Relaxed structures from a DFT study of these cases:
- a 2-atom Mo cluster on α-cristobalite SiO2(101) with 4.9 single silanols per nm²
- a single Mo adatom on α-cristobalite SiO2(101) with 4.9 single silanols per nm²
- a 3-atom Mo cluster on α-cristobalite SiO2(101) with 4.9 single silanols per nm²
- a 4-atom Mo cluster on α-cristobalite SiO2(101) with 4.9 single silanols per nm²
- a 5-atom Mo cluster on α-cristobalite SiO2(101) with 4.9 single silanols per nm²
- a 6-atom Mo cluster on α-cristobalite SiO2(101) with 4.9 single silanols per nm²

They can include metastable forms and reference structures, such as a clean host or a free molecule. Learned potentials proposed many of the starting structures, and made any amorphous part.

A slab (H16Mo2O64Si32), relaxed in r2SCAN+rVV10 with the first 40 atoms held:
114
Lattice="12.8567 0 0 -2.0524 12.6918 0 0 0 26.8" pbc="T T F"
H 7.08 2.814 2
H 3.353 5.987 2
H -0.375 9.16 2
H 8.755 12.333 2
H 1.73 0.184 2.474
H 10.859 3.357 2.474
H 7.132 6.53 2.474
H 3.405 9.703 2.474
O 5.86 1.102 3.332
O 2.133 4.275 3.332
O 11.262 7.448 3.332
O 7.535 10.621 3.332
Si 6.589 2.542 3.355
Si 2.862 5.715 3.355
Si -0.866 8.888 3.355
Si 8.264 12.061 3.355
Si 2.254 0.294 3.843
O 9.267 0.518 3.774
Si 11.383 3.467 3.843
O 5.539 3.691 3.774
Si 7.656 6.64 3.843
O 1.812 6.864 3.774
Si 3.929 9.813 3.843
O 10.941 10.037 3.774
O 0 2.816 3.898
O 9.129 5.989 3.898
O 5.402 9.162 3.898
O 1.675 12.335 3.898
Si 5.232 0.017 4.345
O 2.383 1.84 4.29
Si 1.505 3.19 4.345
O 11.512 5.013 4.29
Si 10.634 6.363 4.345
O 7.785 8.186 4.29
Si 6.907 9.536 4.345
O 4.058 11.359 4.29
O 7.806 2.578 4.414
O 4.078 5.75 4.414
O 0.351 8.923 4.414
O 9.48 12.096 4.414
Si 1.654 8.066 4.849
Si 9.105 1.719 4.856
O 10.408 2.675 4.864
Si 5.373 4.89 4.85
O 6.681 5.841 4.867
O 2.953 9.024 4.865
Si 10.78 11.239 4.856
O -0.773 12.192 4.865
O 5.263 0.659 5.824
O 1.53 3.841 5.821
O 10.625 6.99 5.834
O 6.939 10.188 5.817
O 5.13 4.306 6.334
O 1.482 7.483 6.346
O 8.921 1.147 6.356
O 10.601 10.676 6.366
O 0.116 2.137 7.218
O 5.573 8.473 7.244
O 1.79 11.665 7.244
Si 4.614 0.397 7.272
Si 0.888 3.56 7.268
Si 10.014 6.755 7.307
Si 6.304 9.918 7.27
O 9.237 5.339 7.354
O 3.584 1.587 7.623
O 5.255 11.095 7.623
O -0.148 4.739 7.651
O 9.023 7.967 7.693
Si 5.675 4.472 7.85
Si 9.408 1.341 7.892
Si 2.013 7.684 7.864
Si -1.75 10.879 7.893
O 7.135 3.801 7.965
O 10.89 0.736 8.111
O 3.487 7.078 8.082
O -0.278 10.255 8.121
O 5.844 6.029 8.243
O 9.517 2.899 8.299
O 2.106 9.245 8.256
O -1.637 12.439 8.295
O 5.78 0.418 8.392
Si 12.43 1.123 8.368
O 2.054 3.59 8.385
Si 8.627 4.248 8.393
O 11.236 6.768 8.37
Si 5.038 7.421 8.365
O 7.481 9.977 8.375
Si 1.273 10.62 8.374
Si -0.303 5.919 8.745
O 8.376 0.524 8.834
Si 3.365 2.722 8.76
O 4.647 3.702 8.837
O 0.985 6.878 8.819
Si 8.781 9.121 8.812
Si 5.04 12.236 8.757
O 10.086 10.091 8.878
O -0.229 1.85 9.817
O 5.245 8.083 9.836
O 8.567 4.829 9.9
O 1.479 11.28 9.851
H 0.668 1.816 10.179
O 2.994 2.026 10.184
O -0.541 5.237 10.23
H 9.253 5.41 10.249
H 6.127 8.001 10.225
H 2.383 11.243 10.197
O 4.673 11.542 10.183
H -0.553 4.269 10.275
O 8.397 8.514 10.262
H 3.414 1.188 10.401
H 5.125 10.725 10.416
H 9.129 8.178 10.832
Mo -1.159 8.795 11.364
Mo 11.386 6.847 11.813

A slab (H16Mo2O64Si32), relaxed in r2SCAN+rVV10 with the first 40 atoms held:
114
Lattice="12.8567 0 0 -2.0524 12.6918 0 0 0 26.8" pbc="T T F"
H 7.08 2.814 2
H 3.353 5.987 2
H -0.375 9.16 2
H 8.755 12.333 2
H 1.73 0.184 2.474
H 10.859 3.357 2.474
H 7.132 6.53 2.474
H 3.405 9.703 2.474
O 5.86 1.102 3.332
O 2.133 4.275 3.332
O 11.262 7.448 3.332
O 7.535 10.621 3.332
Si 6.589 2.542 3.355
Si 2.862 5.715 3.355
Si -0.866 8.888 3.355
Si 8.264 12.061 3.355
Si 2.254 0.294 3.843
O 9.267 0.518 3.774
Si 11.383 3.467 3.843
O 5.539 3.691 3.774
Si 7.656 6.64 3.843
O 1.812 6.864 3.774
Si 3.929 9.813 3.843
O 10.941 10.037 3.774
O 0 2.816 3.898
O 9.129 5.989 3.898
O 5.402 9.162 3.898
O 1.675 12.335 3.898
Si 5.232 0.017 4.345
O 2.383 1.84 4.29
Si 1.505 3.19 4.345
O 11.512 5.013 4.29
Si 10.634 6.363 4.345
O 7.785 8.186 4.29
Si 6.907 9.536 4.345
O 4.058 11.359 4.29
O 7.806 2.578 4.414
O 4.078 5.75 4.414
O 0.351 8.923 4.414
O 9.48 12.096 4.414
Si 9.103 1.724 4.85
Si 1.654 8.067 4.848
O 10.413 2.668 4.867
Si 5.373 4.891 4.851
O 6.681 5.84 4.865
O 2.953 9.025 4.861
Si 10.78 11.236 4.853
O -0.777 12.195 4.865
O 5.269 0.664 5.82
O 1.495 3.818 5.833
O 10.678 6.968 5.84
O 6.945 10.179 5.822
O 5.129 4.315 6.339
O 1.49 7.488 6.342
O 10.59 10.648 6.346
O 8.888 1.191 6.364
O 5.561 8.446 7.219
O 1.753 11.681 7.204
Si 4.604 0.395 7.259
O 0.123 2.163 7.337
Si 0.889 3.6 7.31
O 9.267 5.267 7.26
Si 10.041 6.694 7.295
Si 6.305 9.882 7.269
O 3.59 1.595 7.615
O 8.999 7.889 7.618
O 5.259 11.06 7.624
O -0.129 4.785 7.693
Si 9.367 1.326 7.898
Si 5.675 4.472 7.854
Si 1.994 7.712 7.865
Si 11.086 10.816 7.879
O 7.149 3.823 7.954
O 10.855 0.72 8.076
O 3.462 7.085 8.098
O -0.286 10.233 8.096
O 2.127 9.282 8.227
O 5.82 6.027 8.27
Si 1.256 10.633 8.343
O -1.678 12.386 8.27
O 5.77 0.381 8.382
Si 12.4 1.063 8.361
O 9.483 2.865 8.425
O 2.091 3.619 8.384
Si 8.641 4.271 8.375
O 11.183 6.726 8.434
Si 5.013 7.422 8.361
O 7.476 9.911 8.384
O 8.356 0.488 8.84
Si 3.374 2.718 8.765
O 4.673 3.679 8.845
Si -0.306 5.942 8.834
O 0.937 6.973 8.816
Si 8.778 9.021 8.755
O 10.056 10.014 8.832
Si 5.018 12.191 8.757
O 8.722 5.051 9.793
O 5.233 8.122 9.817
O 1.453 11.325 9.806
O 12.472 1.655 9.902
O 2.993 2.004 10.175
H 6.129 8.059 10.178
O 8.425 8.308 10.174
H 2.34 11.256 10.183
O 4.668 11.488 10.18
H 3.341 1.122 10.34
H 0.483 1.894 10.261
O -0.335 5.359 10.328
H 8.767 7.416 10.31
H 5.02 10.605 10.339
H 9.012 4.526 10.583
H 11.817 4.763 10.655
Mo 10.499 2.39 11.053
Mo 10.458 3.587 12.686

A slab (H16Mo2O64Si32), relaxed in r2SCAN+rVV10 with the first 40 atoms held:
114
Lattice="12.8567 0 0 -2.0524 12.6918 0 0 0 26.8" pbc="T T F"
H 7.08 2.814 2
H 3.353 5.987 2
H -0.375 9.16 2
H 8.755 12.333 2
H 1.73 0.184 2.474
H 10.859 3.357 2.474
H 7.132 6.53 2.474
H 3.405 9.703 2.474
O 5.86 1.102 3.332
O 2.133 4.275 3.332
O 11.262 7.448 3.332
O 7.535 10.621 3.332
Si 6.589 2.542 3.355
Si 2.862 5.715 3.355
Si -0.866 8.888 3.355
Si 8.264 12.061 3.355
Si 2.254 0.294 3.843
O 9.267 0.518 3.774
Si 11.383 3.467 3.843
O 5.539 3.691 3.774
Si 7.656 6.64 3.843
O 1.812 6.864 3.774
Si 3.929 9.813 3.843
O 10.941 10.037 3.774
O 0 2.816 3.898
O 9.129 5.989 3.898
O 5.402 9.162 3.898
O 1.675 12.335 3.898
Si 5.232 0.017 4.345
O 2.383 1.84 4.29
Si 1.505 3.19 4.345
O 11.512 5.013 4.29
Si 10.634 6.363 4.345
O 7.785 8.186 4.29
Si 6.907 9.536 4.345
O 4.058 11.359 4.29
O 7.806 2.578 4.414
O 4.078 5.75 4.414
O 0.351 8.923 4.414
O 9.48 12.096 4.414
Si 1.644 8.065 4.844
Si 10.786 11.242 4.846
Si 9.104 1.717 4.858
O 10.406 2.674 4.862
Si 5.376 4.89 4.853
O 6.678 5.849 4.864
O 2.956 9.011 4.868
O -0.773 12.199 4.863
O 5.255 0.685 5.807
O 1.55 3.85 5.813
O 10.647 6.991 5.833
O 6.909 10.134 5.852
O 5.182 4.314 6.349
O 1.379 7.49 6.329
O 10.645 10.668 6.349
O 8.929 1.125 6.352
O 0.1 2.17 7.191
Si 4.652 0.403 7.27
Si 0.889 3.58 7.252
O 9.238 5.34 7.307
Si 10.03 6.746 7.302
Si 6.306 9.911 7.333
O 1.911 11.627 7.253
O 5.531 8.487 7.374
O 3.573 1.547 7.64
O -0.132 4.776 7.607
O 9.038 7.971 7.669
O 5.305 11.109 7.721
Si 1.93 7.64 7.836
Si 9.443 1.331 7.88
Si 5.688 4.475 7.88
O 3.394 6.96 7.924
Si -1.664 10.913 7.855
O 10.925 0.718 8.082
O 7.164 3.867 8.066
O -0.201 10.287 8.101
O 9.562 2.899 8.235
O -1.564 12.476 8.224
O 5.851 0.495 8.339
Si 12.46 1.131 8.337
O 5.786 6.038 8.298
Si 4.89 7.37 8.345
O 2.134 9.183 8.266
O 2.052 3.578 8.375
Si 8.696 4.253 8.393
O 11.214 6.776 8.401
O 7.509 9.914 8.427
Si 1.357 10.602 8.385
Si 3.358 2.704 8.756
O 4.65 3.674 8.827
Si -0.348 5.882 8.769
O 0.935 6.869 8.848
Si 8.893 9.147 8.76
O 10.147 10.148 8.824
Si 5.064 12.295 8.816
O 8.431 0.546 8.865
O -0.191 1.828 9.795
O 8.801 4.854 9.89
O 4.907 7.971 9.88
O 1.584 11.249 9.854
H 0.698 1.758 10.17
O 2.976 2.047 10.194
O -0.68 5.164 10.186
H 2.502 11.302 10.168
O 4.574 11.707 10.238
H -0.39 4.254 10.309
H 9.677 4.993 10.266
O 8.732 8.511 10.27
H 4.079 8.098 10.358
H 3.48 1.288 10.503
H 5.144 11.119 10.809
H 9.388 8.777 10.925
Mo 6.585 8.962 11.27
Mo 6.237 10.02 12.941

A slab (H16Mo2O64Si32), relaxed in r2SCAN+rVV10 with the first 40 atoms held:
114
Lattice="12.8567 0 0 -2.0524 12.6918 0 0 0 26.8" pbc="T T F"
H 7.08 2.814 2
H 3.353 5.987 2
H -0.375 9.16 2
H 8.755 12.333 2
H 1.73 0.184 2.474
H 10.859 3.357 2.474
H 7.132 6.53 2.474
H 3.405 9.703 2.474
O 5.86 1.102 3.332
O 2.133 4.275 3.332
O 11.262 7.448 3.332
O 7.535 10.621 3.332
Si 6.589 2.542 3.355
Si 2.862 5.715 3.355
Si -0.866 8.888 3.355
Si 8.264 12.061 3.355
Si 2.254 0.294 3.843
O 9.267 0.518 3.774
Si 11.383 3.467 3.843
O 5.539 3.691 3.774
Si 7.656 6.64 3.843
O 1.812 6.864 3.774
Si 3.929 9.813 3.843
O 10.941 10.037 3.774
O 0 2.816 3.898
O 9.129 5.989 3.898
O 5.402 9.162 3.898
O 1.675 12.335 3.898
Si 5.232 0.017 4.345
O 2.383 1.84 4.29
Si 1.505 3.19 4.345
O 11.512 5.013 4.29
Si 10.634 6.363 4.345
O 7.785 8.186 4.29
Si 6.907 9.536 4.345
O 4.058 11.359 4.29
O 7.806 2.578 4.414
O 4.078 5.75 4.414
O 0.351 8.923 4.414
O 9.48 12.096 4.414
Si 5.372 4.892 4.846
Si 9.105 1.718 4.853
O 10.406 2.677 4.864
O 6.683 5.839 4.867
Si 1.655 8.067 4.852
O 2.954 9.025 4.863
Si 10.779 11.238 4.86
O -0.775 12.192 4.862
O 5.266 0.666 5.819
O 1.555 3.828 5.821
O 6.914 10.206 5.804
O 10.623 6.962 5.854
O 5.118 4.318 6.334
O 8.92 1.15 6.355
O 1.498 7.496 6.355
O 10.595 10.677 6.366
O 0.084 2.153 7.21
O 1.775 11.671 7.217
Si 4.6 0.4 7.258
Si 0.882 3.56 7.253
Si 10.011 6.756 7.334
O 5.591 8.473 7.256
Si 6.292 9.935 7.261
O 9.211 5.344 7.378
O 3.57 1.595 7.599
O -0.131 4.774 7.58
O 5.225 11.094 7.621
O 9.028 7.969 7.722
Si 9.396 1.333 7.892
Si 5.629 4.484 7.854
Si 2.007 7.71 7.881
Si 11.088 10.879 7.901
O 7.093 3.814 7.999
O 10.879 0.749 8.125
O 3.485 7.117 8.124
O -0.291 10.27 8.113
O 9.49 2.897 8.301
O 5.818 6.031 8.276
O 2.089 9.271 8.272
O 7.492 10.036 8.327
O -1.647 12.447 8.279
O 5.76 0.422 8.385
Si 12.423 1.129 8.366
O 2.023 3.575 8.396
Si 8.599 4.233 8.377
O 11.216 6.737 8.428
Si 5.04 7.449 8.395
Si 1.252 10.646 8.368
Si -0.287 5.898 8.728
O 8.356 0.523 8.827
Si 3.339 2.704 8.757
O 4.607 3.707 8.838
O 0.968 6.897 8.818
Si 8.756 9.15 8.817
Si 5.016 12.237 8.753
O 10.063 10.105 8.878
O -0.215 1.861 9.809
O 1.47 11.357 9.818
O 8.682 4.829 9.909
O 5.281 8.11 9.855
H 0.664 1.759 10.199
O 2.995 1.977 10.168
H -0.319 4.202 10.223
O -0.516 5.149 10.172
H 6.204 8.166 10.159
O 8.237 8.564 10.228
H 2.355 11.272 10.196
O 4.648 11.562 10.185
H 3.345 1.091 10.315
H 7.869 5.002 10.398
H 5.129 10.776 10.463
H 8.813 8.014 10.845
Mo 10.332 6.045 11.279
Mo 9.97 7.1 12.965

A slab (H16Mo2O64Si32), relaxed in r2SCAN+rVV10 with the first 40 atoms held:
114
Lattice="12.8567 0 0 -2.0524 12.6918 0 0 0 26.8" pbc="T T F"
H 7.08 2.814 2
H 3.353 5.987 2
H -0.375 9.16 2
H 8.755 12.333 2
H 1.73 0.184 2.474
H 10.859 3.357 2.474
H 7.132 6.53 2.474
H 3.405 9.703 2.474
O 5.86 1.102 3.332
O 2.133 4.275 3.332
O 11.262 7.448 3.332
O 7.535 10.621 3.332
Si 6.589 2.542 3.355
Si 2.862 5.715 3.355
Si -0.866 8.888 3.355
Si 8.264 12.061 3.355
Si 2.254 0.294 3.843
O 9.267 0.518 3.774
Si 11.383 3.467 3.843
O 5.539 3.691 3.774
Si 7.656 6.64 3.843
O 1.812 6.864 3.774
Si 3.929 9.813 3.843
O 10.941 10.037 3.774
O 0 2.816 3.898
O 9.129 5.989 3.898
O 5.402 9.162 3.898
O 1.675 12.335 3.898
Si 5.232 0.017 4.345
O 2.383 1.84 4.29
Si 1.505 3.19 4.345
O 11.512 5.013 4.29
Si 10.634 6.363 4.345
O 7.785 8.186 4.29
Si 6.907 9.536 4.345
O 4.058 11.359 4.29
O 7.806 2.578 4.414
O 4.078 5.75 4.414
O 0.351 8.923 4.414
O 9.48 12.096 4.414
Si 1.644 8.063 4.85
Si 10.777 11.238 4.849
Si 9.108 1.722 4.852
O 10.41 2.675 4.863
Si 5.377 4.895 4.859
O 6.682 5.847 4.861
O 2.952 9.015 4.867
O -0.772 12.188 4.865
O 5.26 0.62 5.844
O 1.541 3.83 5.823
O 10.69 7.015 5.813
O 6.918 10.152 5.838
O 1.386 7.481 6.332
O 10.552 10.664 6.34
O 8.935 1.168 6.361
O 5.195 4.355 6.372
O 0.171 2.093 7.226
O 9.253 5.304 7.179
Si 10.029 6.725 7.246
Si 4.636 0.368 7.308
Si 0.901 3.537 7.269
O 5.5 8.475 7.291
Si 6.3 9.876 7.302
O 1.808 11.639 7.315
O -0.157 4.701 7.629
O 8.995 7.91 7.593
O 3.623 1.572 7.662
O 5.303 11.095 7.682
Si 9.451 1.376 7.883
Si 5.684 4.544 7.91
O 3.395 6.984 7.946
Si 1.923 7.621 7.851
Si 11.086 10.822 7.858
O -0.304 10.168 7.997
O 10.92 0.756 8.102
O 7.168 3.942 8.108
O 9.549 2.935 8.293
Si 8.713 4.313 8.348
O 2.05 9.174 8.29
O -1.634 12.373 8.284
O 5.81 0.374 8.424
Si 12.474 1.08 8.373
O 2.07 3.58 8.385
O 5.773 6.093 8.359
O 11.185 6.731 8.373
Si 4.878 7.444 8.39
O 7.486 9.862 8.401
Si 1.22 10.554 8.359
O 8.41 0.593 8.841
Si 3.386 2.728 8.775
O 4.664 3.709 8.848
Si -0.376 5.845 8.756
O 0.913 6.819 8.829
Si 8.816 9.022 8.757
O 10.075 10.024 8.833
Si 5.115 12.266 8.778
O -0.168 1.777 9.828
O 8.924 5.072 9.782
O 4.766 8.148 9.837
O 1.387 11.248 9.826
H 8.662 7.231 10.113
H 0.724 1.721 10.196
O 3.015 2.059 10.211
H 9.812 5.006 10.163
O -0.755 5.158 10.181
O 8.665 8.202 10.176
O 5.018 11.625 10.29
H -0.376 4.295 10.379
H 5.535 8.425 10.382
H 4.465 10.837 10.39
H 3.547 1.317 10.513
H 1.117 10.739 10.594
Mo 7.003 11.137 11.618
Mo 7.463 9.223 11.989

A slab (H16Mo2O64Si32), relaxed in r2SCAN+rVV10 with the first 40 atoms held:
114
Lattice="12.8567 0 0 -2.0524 12.6918 0 0 0 26.8" pbc="T T F"
H 7.08 2.814 2
H 3.353 5.987 2
H -0.375 9.16 2
H 8.755 12.333 2
H 1.73 0.184 2.474
H 10.859 3.357 2.474
H 7.132 6.53 2.474
H 3.405 9.703 2.474
O 5.86 1.102 3.332
O 2.133 4.275 3.332
O 11.262 7.448 3.332
O 7.535 10.621 3.332
Si 6.589 2.542 3.355
Si 2.862 5.715 3.355
Si -0.866 8.888 3.355
Si 8.264 12.061 3.355
Si 2.254 0.294 3.843
O 9.267 0.518 3.774
Si 11.383 3.467 3.843
O 5.539 3.691 3.774
Si 7.656 6.64 3.843
O 1.812 6.864 3.774
Si 3.929 9.813 3.843
O 10.941 10.037 3.774
O 0 2.816 3.898
O 9.129 5.989 3.898
O 5.402 9.162 3.898
O 1.675 12.335 3.898
Si 5.232 0.017 4.345
O 2.383 1.84 4.29
Si 1.505 3.19 4.345
O 11.512 5.013 4.29
Si 10.634 6.363 4.345
O 7.785 8.186 4.29
Si 6.907 9.536 4.345
O 4.058 11.359 4.29
O 7.806 2.578 4.414
O 4.078 5.75 4.414
O 0.351 8.923 4.414
O 9.48 12.096 4.414
Si 5.379 4.894 4.842
Si 1.649 8.065 4.847
Si 10.781 11.236 4.849
Si 9.104 1.718 4.852
O 10.408 2.672 4.865
O 6.68 5.848 4.866
O 2.953 9.018 4.863
O -0.777 12.197 4.863
O 5.237 0.668 5.828
O 1.519 3.828 5.826
O 10.652 7.003 5.827
O 6.953 10.164 5.828
O 8.91 1.133 6.346
O 5.193 4.303 6.336
O 1.442 7.475 6.332
O 10.606 10.64 6.338
Si 4.653 0.404 7.307
O 0.117 2.181 7.309
Si 0.892 3.599 7.291
O 9.294 5.328 7.301
Si 10.043 6.764 7.301
O 5.542 8.533 7.321
Si 6.343 9.936 7.3
O 1.843 11.672 7.295
O 5.33 11.147 7.63
O 3.625 1.587 7.726
O -0.101 4.807 7.662
O 9.016 7.955 7.667
Si 5.764 4.531 7.829
Si 2.014 7.669 7.833
Si 9.448 1.321 7.862
Si -1.708 10.84 7.85
O 10.913 0.66 8.035
O 7.212 3.865 8.025
O 3.478 7.001 7.957
O -0.236 10.212 8.037
O 9.6 2.882 8.24
O 5.885 6.086 8.22
O 2.169 9.23 8.209
O -1.59 12.412 8.21
Si 12.444 1.065 8.349
O 5.85 0.451 8.388
O 2.096 3.604 8.37
Si 8.744 4.247 8.376
O 11.232 6.794 8.394
Si 4.986 7.427 8.356
O 7.517 9.956 8.405
Si 1.298 10.582 8.371
Si 3.43 2.802 8.762
O 4.717 3.787 8.833
Si -0.304 5.959 8.791
O 0.994 6.923 8.841
Si 8.843 9.106 8.805
O 10.121 10.091 8.839
Si 5.098 12.266 8.775
O 8.43 0.561 8.862
O -0.194 1.715 9.831
O 5.138 8.057 9.849
O 8.809 4.844 9.88
O 1.413 11.178 9.873
O -0.621 5.325 10.249
H 2.298 11.31 10.232
O 4.742 11.564 10.197
O 3.328 2.358 10.342
H 9.673 5.037 10.261
O 8.703 8.492 10.291
H 5.152 10.717 10.395
H 7.941 7.935 10.471
H 12.247 1.276 10.576
H 2.48 2.002 10.633
H 4.829 7.455 10.56
H 0.121 4.949 10.741
Mo 4.098 4.563 11.344
Mo 2.774 5.997 11.864

A slab (H16Mo2O64Si32), relaxed in r2SCAN+rVV10 with the first 40 atoms held:
114
Lattice="12.8567 0 0 -2.0524 12.6918 0 0 0 26.8" pbc="T T F"
H 7.08 2.814 2
H 3.353 5.987 2
H -0.375 9.16 2
H 8.755 12.333 2
H 1.73 0.184 2.474
H 10.859 3.357 2.474
H 7.132 6.53 2.474
H 3.405 9.703 2.474
O 5.86 1.102 3.332
O 2.133 4.275 3.332
O 11.262 7.448 3.332
O 7.535 10.621 3.332
Si 6.589 2.542 3.355
Si 2.862 5.715 3.355
Si -0.866 8.888 3.355
Si 8.264 12.061 3.355
Si 2.254 0.294 3.843
O 9.267 0.518 3.774
Si 11.383 3.467 3.843
O 5.539 3.691 3.774
Si 7.656 6.64 3.843
O 1.812 6.864 3.774
Si 3.929 9.813 3.843
O 10.941 10.037 3.774
O 0 2.816 3.898
O 9.129 5.989 3.898
O 5.402 9.162 3.898
O 1.675 12.335 3.898
Si 5.232 0.017 4.345
O 2.383 1.84 4.29
Si 1.505 3.19 4.345
O 11.512 5.013 4.29
Si 10.634 6.363 4.345
O 7.785 8.186 4.29
Si 6.907 9.536 4.345
O 4.058 11.359 4.29
O 7.806 2.578 4.414
O 4.078 5.75 4.414
O 0.351 8.923 4.414
O 9.48 12.096 4.414
Si 9.1 1.717 4.849
Si 5.38 4.893 4.848
O 10.407 2.667 4.866
O 6.679 5.851 4.863
Si 1.65 8.062 4.853
O 2.95 9.022 4.865
Si 10.781 11.243 4.858
O -0.77 12.193 4.863
O 5.234 0.659 5.826
O 1.548 3.818 5.828
O 10.65 7 5.828
O 6.931 10.18 5.822
O 8.848 1.127 6.329
O 5.21 4.307 6.342
O 1.463 7.463 6.344
O 10.608 10.724 6.381
O 0.091 2.144 7.223
O 5.46 8.523 7.224
Si 4.608 0.418 7.287
Si 0.875 3.56 7.267
O 9.239 5.324 7.267
Si 10.009 6.747 7.286
Si 6.257 9.93 7.262
O 1.792 11.679 7.293
O -0.15 4.765 7.584
O 8.994 7.953 7.641
O 5.245 11.139 7.605
O 3.577 1.609 7.653
Si 9.391 1.309 7.842
Si 5.714 4.542 7.862
Si 1.949 7.644 7.878
Si 11.066 10.907 7.926
O 10.862 0.66 7.953
O 7.169 3.903 8.119
O 3.431 7.053 8.111
O 9.542 2.87 8.22
O 5.842 6.109 8.213
O 2.052 9.216 8.241
O -0.309 10.304 8.16
O 5.79 0.463 8.383
Si 12.346 1.15 8.361
O 2.036 3.586 8.399
Si 8.723 4.254 8.38
O 11.188 6.766 8.396
Si 4.972 7.461 8.355
O 7.418 9.934 8.386
Si 1.254 10.6 8.376
O -1.677 12.468 8.382
Si 3.392 2.782 8.748
O 8.381 0.532 8.841
O 4.638 3.801 8.817
Si -0.37 5.868 8.753
O 0.913 6.856 8.836
Si 8.747 9.095 8.766
O 10.017 10.09 8.838
Si 5.032 12.263 8.754
O 12.412 1.967 9.758
O 5.183 8.12 9.827
O 8.937 4.877 9.863
O 1.49 11.213 9.885
O 3.244 2.014 10.189
H -0.451 4.181 10.221
H 9.839 4.853 10.208
O -0.705 5.113 10.152
H 6.078 8.066 10.187
O 8.374 8.43 10.202
H 2.407 11.282 10.2
O 4.629 11.559 10.165
H 5.094 10.759 10.429
H -0.105 1.474 10.574
H 8.943 7.745 10.561
Mo 1.889 0.039 10.785
H 3.166 2.524 11.005
Mo -1.1 12.689 12.566

A slab (H16Mo2O64Si32), relaxed in r2SCAN+rVV10 with the first 40 atoms held:
114
Lattice="12.8567 0 0 -2.0524 12.6918 0 0 0 26.8" pbc="T T F"
H 7.08 2.814 2
H 3.353 5.987 2
H -0.375 9.16 2
H 8.755 12.333 2
H 1.73 0.184 2.474
H 10.859 3.357 2.474
H 7.132 6.53 2.474
H 3.405 9.703 2.474
O 5.86 1.102 3.332
O 2.133 4.275 3.332
O 11.262 7.448 3.332
O 7.535 10.621 3.332
Si 6.589 2.542 3.355
Si 2.862 5.715 3.355
Si -0.866 8.888 3.355
Si 8.264 12.061 3.355
Si 2.254 0.294 3.843
O 9.267 0.518 3.774
Si 11.383 3.467 3.843
O 5.539 3.691 3.774
Si 7.656 6.64 3.843
O 1.812 6.864 3.774
Si 3.929 9.813 3.843
O 10.941 10.037 3.774
O 0 2.816 3.898
O 9.129 5.989 3.898
O 5.402 9.162 3.898
O 1.675 12.335 3.898
Si 5.232 0.017 4.345
O 2.383 1.84 4.29
Si 1.505 3.19 4.345
O 11.512 5.013 4.29
Si 10.634 6.363 4.345
O 7.785 8.186 4.29
Si 6.907 9.536 4.345
O 4.058 11.359 4.29
O 7.806 2.578 4.414
O 4.078 5.75 4.414
O 0.351 8.923 4.414
O 9.48 12.096 4.414
Si 9.106 1.72 4.847
Si 10.774 11.234 4.85
O 10.41 2.674 4.867
Si 5.378 4.892 4.861
O 6.683 5.845 4.865
Si 1.65 8.069 4.86
O 2.958 9.016 4.861
O -0.78 12.192 4.866
O 5.253 0.654 5.828
O 1.513 3.817 5.831
O 10.667 7.004 5.823
O 6.956 10.178 5.82
O 8.918 1.143 6.346
O 10.517 10.642 6.327
O 5.194 4.344 6.376
O 1.462 7.532 6.373
O 9.27 5.286 7.225
O 5.556 8.441 7.205
O 1.767 11.64 7.21
Si 4.602 0.351 7.276
O 0.129 2.155 7.332
Si 0.894 3.583 7.296
Si 10.01 6.727 7.263
Si 6.308 9.874 7.256
O 8.958 7.898 7.615
O 5.255 11.048 7.607
O 3.612 1.574 7.66
O -0.124 4.78 7.656
Si 11.077 10.787 7.839
Si 9.421 1.327 7.872
Si 5.689 4.517 7.913
Si 1.944 7.756 7.909
O -0.313 10.156 7.941
O 10.889 0.697 8.095
O 7.175 3.927 8.118
O 3.421 7.129 8.112
O -1.667 12.352 8.245
O 9.534 2.879 8.291
O 5.801 0.345 8.373
Si 12.44 1.044 8.368
O 2.089 3.608 8.384
Si 8.724 4.275 8.374
O 5.766 6.07 8.352
O 11.168 6.769 8.39
Si 4.966 7.472 8.373
O 2.053 9.297 8.352
O 7.462 9.922 8.384
Si 1.168 10.671 8.4
Si 5.079 12.205 8.713
O 8.386 0.518 8.819
Si 3.39 2.723 8.771
Si -0.356 5.94 8.768
O 0.918 6.921 8.848
Si 8.764 9.035 8.754
O 10.053 10.007 8.827
O 4.682 3.68 8.869
O 8.947 4.974 9.83
O 5.17 8.251 9.798
O 1.174 11.439 9.77
O -0.139 1.695 9.855
H 4.822 10.475 10.133
O 3.029 2.036 10.224
H 9.851 4.945 10.172
O -0.729 5.273 10.209
H 6.059 8.2 10.176
O 8.398 8.337 10.178
O 4.956 11.438 10.181
H 2.067 1.978 10.335
H 8.749 7.455 10.344
H 12.374 1.196 10.601
H -0.133 4.611 10.567
Mo 1.841 12.584 11.327
Mo 3.816 12.446 11.844
H 4.665 0.716 12.912
